Relaxed crystal structures

Mg3GeTe (P3m1), relaxed in r2SCAN+rVV10:
{"group": "P3m1", "cell": {"a": 4.432, "c": 7.281}, "sites": [["Mg", "1a", 0, 0, 0], ["Mg", "1b", "1/3", "2/3", 0.5126], ["Mg", "1c", "2/3", "1/3", 0.2486], ["Ge", "1b", "1/3", "2/3", 0.1436], ["Te", "1c", "2/3", "1/3", 0.6727]]}

Mg3GeTe (R3m), relaxed in r2SCAN+rVV10:
{"group": "R3m", "cell": {"a": 4.481, "c": 22.849}, "sites": [["Mg", "3a", 0, 0, 0], ["Mg", "3a", 0, 0, 0.495], ["Mg", "3a", 0, 0, 0.742], ["Ge", "3a", 0, 0, 0.3765], ["Te", "3a", 0, 0, 0.8751]]}

Al2GeSiTe2 (R3m), relaxed in r2SCAN+rVV10:
{"group": "R3m", "cell": {"a": 4.023, "c": 35.461}, "sites": [["Al", "3a", 0, 0, 0.2539], ["Al", "3a", 0, 0, 0.7467], ["Ge", "3a", 0, 0, 0.3231], ["Si", "3a", 0, 0, 0.6783], ["Te", "3a", 0, 0, 0.1161], ["Te", "3a", 0, 0, 0.8844]]}

Ge3Ir2Te3 (R-3), relaxed in r2SCAN+rVV10:
{"group": "R-3", "cell": {"a": 12.689, "c": 15.594}, "sites": [["Ir", "6c", 0, 0, 0.2426], ["Ir", "18f", 0.6682, 0.8306, 0.579], ["Ge", "18f", 0.8368, 0.0015, 0.1601], ["Ge", "18f", 0.9443, 0.2142, 0.555], ["Te", "18f", 0.9306, 0.2124, 0.0685], ["Te", "18f", 0.8378, 0.0225, 0.6659]]}

AlGeSi2Te (R-3m), relaxed in r2SCAN+rVV10:
{"group": "R-3m", "cell": {"a": 3.952, "c": 54.538}, "sites": [["Si", "6c", 0, 0, 0.3401], ["Si", "6c", 0, 0, 0.3832], ["Ge", "6c", 0, 0, 0.0644], ["Al", "6c", 0, 0, 0.1094], ["Te", "6c", 0, 0, 0.1998]]}

AlGeSi3Te (R-3m), relaxed in r2SCAN+rVV10:
{"group": "R-3m", "cell": {"a": 3.929, "c": 63.996}, "sites": [["Si", "6c", 0, 0, 0.0184], ["Si", "6c", 0, 0, 0.3635], ["Si", "6c", 0, 0, 0.4001], ["Ge", "6c", 0, 0, 0.254], ["Al", "6c", 0, 0, 0.2157], ["Te", "6c", 0, 0, 0.1385]]}

GaAlGe2Si4Te2 (R3m), relaxed in r2SCAN+rVV10:
{"group": "R3m", "cell": {"a": 3.951, "c": 54.485}, "sites": [["Si", "3a", 0, 0, 0.3401], ["Ge", "3a", 0, 0, 0.3842], ["Si", "3a", 0, 0, 0.0655], ["Al", "3a", 0, 0, 0.1101], ["Te", "3a", 0, 0, 0.8009], ["Si", "3a", 0, 0, 0.6599], ["Ge", "3a", 0, 0, 0.6158], ["Si", "3a", 0, 0, 0.9347], ["Ga", "3a", 0, 0, 0.891], ["Te", "3a", 0, 0, 0.2002]]}

GaAlGe2Si4Te2 (R3m), relaxed in r2SCANh:
{"group": "R3m", "cell": {"a": 3.957, "c": 55.337}, "sites": [["Si", "3a", 0, 0, 0.34], ["Ge", "3a", 0, 0, 0.3835], ["Si", "3a", 0, 0, 0.0645], ["Al", "3a", 0, 0, 0.1084], ["Te", "3a", 0, 0, 0.7987], ["Si", "3a", 0, 0, 0.66], ["Ge", "3a", 0, 0, 0.6165], ["Si", "3a", 0, 0, 0.9357], ["Ga", "3a", 0, 0, 0.8925], ["Te", "3a", 0, 0, 0.2023]]}

GaAlGe2Si4Te2 (R-3m), relaxed in r2SCAN+rVV10:
{"group": "R-3m", "cell": {"a": 3.952, "c": 108.744}, "sites": [["Ge", "6c", 0, 0, 0.3295], ["Ga", "6c", 0, 0, 0.3072], ["Te", "6c", 0, 0, 0.0382], ["Te", "6c", 0, 0, 0.2622], ["Al", "6c", 0, 0, 0.0833], ["Ge", "6c", 0, 0, 0.1059], ["Si", "6c", 0, 0, 0.4465], ["Si", "6c", 0, 0, 0.4681], ["Si", "6c", 0, 0, 0.1918], ["Si", "6c", 0, 0, 0.1701]]}

GaAlGe2Si4Te2 (P3m1), relaxed in r2SCAN+rVV10:
{"group": "P3m1", "cell": {"a": 3.951, "c": 18.168}, "sites": [["Si", "1b", "1/3", "2/3", 0.0204], ["Si", "1b", "1/3", "2/3", 0.1496], ["Ge", "1a", 0, 0, 0.1934], ["Al", "1a", 0, 0, 0.3285], ["Te", "1c", "2/3", "1/3", 0.4009], ["Si", "1c", "2/3", "1/3", 0.9796], ["Si", "1c", "2/3", "1/3", 0.8503], ["Ge", "1a", 0, 0, 0.8071], ["Ga", "1a", 0, 0, 0.6737], ["Te", "1b", "1/3", "2/3", 0.6014]]}
